Relaxed point defects in SrTaO3 (Pm-3m)

Each is one defect in a periodic cell, named by the atoms that it adds and removes. Nearby atoms may have rearranged, and its site needn't be the most stable one. Unless it was free, the lattice is the bulk crystal's, which may come from another functional.

One interstitial Be atom (BeO48Sr16Ta16), relaxed in r2SCAN with the lattice free:
81
Lattice="-8.079 -7.9647 0.0001 0 -7.9648 -8.1188 16.1581 -15.9296 -16.2376" pbc="T T T"
O 9.919 -27.957 -22.325
Ta 10.132 -25.954 -22.324
O 13.134 -23.885 -22.323
Ta 14.143 -22.166 -22.324
Sr 8.08 -27.959 -20.385
O 6.044 -25.943 -20.312
O 6.131 -23.882 -18.433
O 10.029 -23.882 -18.433
Ta 6.054 -25.896 -18.286
O 4.041 -25.79 -18.265
Ta 10.11 -21.871 -18.282
O 8.08 -21.787 -18.294
O 10.2 -19.9 -18.278
O 14.04 -19.9 -18.248
Ta 10.107 -17.931 -18.242
Sr 8.08 -23.91 -16.78
Sr 3.949 -23.891 -16.326
O 6.051 -21.998 -16.261
O 14.171 -17.764 -16.261
O 6.044 -17.976 -16.216
O 10.117 -17.976 -16.216
Sr 8.08 -19.994 -16.144
Sr 4.005 -19.878 -16.136
Sr 8.08 -15.925 -16.114
Ta 2.046 -21.81 -14.205
O 4.014 -21.622 -14.205
O 6.242 -19.992 -14.206
O 1.93 -19.831 -14.206
O 4.066 -18.175 -14.205
Ta 6.029 -17.989 -14.205
O 8.08 -17.839 -14.205
O 6.027 -15.922 -14.204
O 10.133 -15.922 -14.204
O 8.08 -13.98 -14.205
Sr 4.006 -19.879 -12.273
Sr 0.001 -19.815 -12.278
Sr 8.08 -15.925 -12.296
O 6.052 -13.872 -12.192
O 10.108 -13.872 -12.192
O 1.989 -17.766 -12.149
Sr 4.132 -15.927 -12.083
O 2.031 -14.031 -12.149
Sr 0.001 -15.945 -11.629
Ta 6.05 -13.906 -10.163
O 5.961 -11.936 -10.159
O -4.038 -17.825 -10.146
O 4.041 -14.013 -10.145
Ta 2.032 -13.906 -10.128
O 0.001 -13.822 -10.116
O 2.121 -11.936 -10.13
O 8.08 -10.056 -10.082
Ta 6.053 -9.966 -10.124
O -1.948 -15.917 -9.979
O 1.951 -15.917 -9.979
Sr -3.947 -15.927 -8.208
O -6.048 -14.033 -8.142
O -2.026 -13.874 -8.099
O 2.029 -13.874 -8.099
O 1.989 -9.799 -8.142
Sr -4.003 -11.914 -8.017
Sr 0.001 -11.85 -8.014
Ta -2.043 -13.845 -6.086
O -4.012 -13.658 -6.086
O -1.927 -11.866 -6.087
O -4.063 -10.21 -6.086
O 0.001 -10.235 -6.087
Ta -1.899 -9.596 -6.086
Ta 1.901 -9.596 -6.086
O 3.026 -7.956 -6.086
Be 0.001 -7.649 -6.086
Ta 2.017 -6.236 -6.086
O 0.001 -6.001 -6.086
Sr -4.003 -11.914 -4.155
O -6.042 -10.013 -4.074
O -1.986 -9.801 -4.03
Sr -4.129 -7.962 -3.964
O -2.028 -6.066 -4.03
O 0.001 -2.092 -2.089
Ta -6.051 -9.966 -2.048
O -4.038 -6.048 -2.027
Ta -2.029 -5.942 -2.009
